Relaxed structures: Cmme Pb2OClF(010) on Pm-3m BaSnO3(100)

1 cell of Pb2OClF(010) on 2 of BaSnO3(100), with [001] along [011]; the film is strained by +1.8% and +1.7% in the plane and −1.3% along its normal. The learned potential PET-MAD placed the film on the substrate, for up to three pairs of terminations. DFT then relaxed up to 6 Å on each side of the interface, with the rest of the substrate held and the rest of the film rigid, and the same atoms of each slab alone.

The interface (10 Ba, 6 Cl, 6 F, 36 O, 12 Pb and 10 Sn atoms), relaxed in r2SCAN+rVV10:
80
Lattice="4.1233 4.1233 0 -4.1233 4.1233 0 0 0 51.84" pbc="T T F"
O 2.059 2.06 6.782
O 2.059 6.183 6.782
Ba -4.122 4.122 6.906
Ba 0.001 4.122 6.906
O 0 2.06 8.842
O -2.061 4.122 8.842
O 2.062 4.122 8.842
Sn -2.063 6.183 8.821
O 0 6.183 8.842
Sn 2.061 6.183 8.821
O -2.063 2.062 10.891
O 2.061 2.062 10.891
Ba -0.003 4.12 10.92
Ba 4.121 4.12 10.92
Sn -2.062 2.062 12.955
O 0 2.062 12.955
Sn 2.062 2.062 12.955
O -2.062 4.123 12.955
O 2.062 4.123 12.955
O 0 6.185 12.955
Ba 0 0 15.016
O -2.062 2.062 15.016
O 2.062 2.062 15.016
Ba 0 4.123 15.016
Sn -2.062 2.062 17.078
O 0 2.062 17.078
Sn 2.062 2.062 17.078
O -2.062 4.123 17.078
O 2.062 4.123 17.078
O 0 6.185 17.078
Ba 0 0 19.14
O -2.062 2.062 19.14
O 2.062 2.062 19.14
Ba 0 4.123 19.14
Sn -2.058 2.066 21.186
O 0.004 2.062 21.18
Sn 2.059 2.059 21.198
O -2.061 4.127 21.177
O 2.062 4.121 21.228
O -0.002 6.185 21.226
O -2.014 2.115 23.229
Ba 0.001 4.125 23.304
Ba 4.122 4.123 23.306
O -2.104 6.138 23.279
Sn -2.061 2.063 25.233
O 2.052 4.143 25.234
O 0.019 6.181 25.241
Sn 2.062 2.062 25.31
O -0.023 2.05 25.408
O -2.066 4.101 25.418
Cl 2.198 2.214 27.783
Pb 0.232 0.248 28.645
Pb -0.021 4.12 28.678
O 0.02 2.142 29.963
O -1.999 4.16 29.962
F 2.093 4.293 29.954
F 0.154 6.232 29.954
Pb 1.996 2.014 31.192
Pb -1.874 2.267 31.261
Cl 0.252 0.273 33.038
Cl -0.002 4.134 33.041
Pb 2.064 2.084 34.844
Pb -1.811 2.317 34.842
O 0.125 2.204 36.119
O -1.936 4.264 36.115
F 2.19 4.263 36.117
F 0.125 6.324 36.117
Pb 0.249 0.256 37.389
Pb 0 4.145 37.391
Cl 2.059 2.072 39.195
Cl -1.81 2.334 39.193
Pb 0.025 4.169 41.003
Pb 0.268 0.29 41.058
O 0.145 2.261 42.312
O -1.886 4.292 42.309
F 2.179 4.343 42.289
F 0.208 6.324 42.285
Pb 2.016 2.035 43.622
Pb -1.846 2.299 43.562
Cl 0.289 0.318 45.035

The strained slab of Cmme Pb2OClF(010) alone (6 Cl, 6 F, 6 O and 12 Pb atoms), relaxed in r2SCAN+rVV10:
30
Lattice="4.1233 4.1233 0 -4.1233 4.1233 0 0 0 32" pbc="T T F"
Cl 2.019 2.044 7.152
Pb 0.297 0.318 8.516
Pb 0.032 4.175 8.572
O 0.062 2.182 9.822
O -1.963 4.207 9.822
F 2.098 4.283 9.841
F 0.138 6.243 9.842
Pb 2.041 2.063 11.065
Pb -1.842 2.304 11.129
Cl 0.256 0.277 12.919
Cl 0.002 4.138 12.921
Pb 2.068 2.089 14.724
Pb -1.807 2.322 14.723
O 0.129 2.208 15.999
O -1.933 4.268 15.996
F 2.193 4.268 15.997
F 0.128 6.328 15.998
Pb 0.252 0.26 17.27
Pb 0.004 4.149 17.271
Cl 2.063 2.077 19.076
Cl -1.806 2.339 19.073
Pb 0.272 0.294 20.938
Pb 0.028 4.173 20.884
O 0.149 2.265 22.192
O -1.883 4.296 22.189
F 2.183 4.347 22.169
F 0.211 6.329 22.166
Pb -1.843 2.303 23.442
Pb 2.02 2.04 23.502
Cl 0.293 0.323 24.916

The interface (10 Ba, 6 Cl, 6 F, 36 O, 12 Pb and 10 Sn atoms), relaxed in r2SCAN+rVV10:
80
Lattice="4.1233 4.1233 0 -4.1233 4.1233 0 0 0 53.76" pbc="T T F"
O -0.001 2.059 7.35
O -2.059 4.122 7.35
O 2.064 4.122 7.35
O -0.001 6.182 7.35
Sn 2.06 2.06 7.368
Sn 2.06 6.184 7.368
Ba -0.002 4.12 9.341
Ba -0.002 8.243 9.341
O -2.062 6.184 9.395
O 2.062 6.184 9.395
O 0.001 2.061 11.45
O -2.059 4.122 11.451
O 2.064 4.122 11.451
Sn -2.061 6.183 11.456
O 0.001 6.184 11.45
Sn 2.062 6.183 11.456
Ba 0 0 13.511
O -2.062 2.062 13.511
O 2.062 2.062 13.511
Ba 0 4.123 13.511
Sn -2.062 2.062 15.573
O 0 2.062 15.573
Sn 2.062 2.062 15.573
O -2.062 4.123 15.573
O 2.062 4.123 15.573
O 0 6.185 15.573
Ba 0 0 17.634
O -2.062 2.062 17.634
O 2.062 2.062 17.634
Ba 0 4.123 17.634
Sn -2.062 2.062 19.696
O 0 2.062 19.696
Sn 2.062 2.062 19.696
O -2.062 4.123 19.696
O 2.062 4.123 19.696
O 0 6.185 19.696
Ba 0 0 21.736
Ba 0 4.123 21.735
O -2.06 2.063 21.756
O 2.06 2.06 21.756
O 0 2.07 23.802
Sn 2.062 2.062 23.836
O -2.052 4.123 23.802
O 2.052 4.123 23.795
O 0 6.177 23.795
Sn 2.061 6.184 23.836
Ba 0 0.001 25.732
Ba -0.002 4.12 25.725
O 2.068 2.068 25.879
O 2.056 6.18 25.879
Cl 0.028 0.044 28.86
Pb 2.294 2.307 30.004
Pb 2.048 6.185 30.043
F 0.011 2.189 31.304
F -1.949 4.148 31.305
O 2.071 4.188 31.301
O 0.052 6.208 31.301
Pb 4.054 4.068 32.527
Pb 0.176 4.314 32.611
Cl 2.288 2.303 34.374
Cl 2.033 6.164 34.376
Pb 4.099 4.114 36.179
Pb 0.224 4.347 36.178
F 0.102 2.17 37.452
F -1.963 4.231 37.453
O 2.16 4.234 37.455
O 0.099 6.294 37.451
Pb 2.284 2.286 38.725
Pb 2.036 6.175 38.727
Cl 4.095 4.102 40.531
Cl 0.226 4.364 40.528
Pb -2.063 2.076 42.339
Pb 2.303 2.32 42.393
F 0.092 2.249 43.625
F -1.88 4.231 43.621
O 2.181 4.291 43.648
O 0.149 6.322 43.644
Pb 0.189 4.329 44.897
Pb 4.052 4.065 44.957
Cl 2.325 2.348 46.371
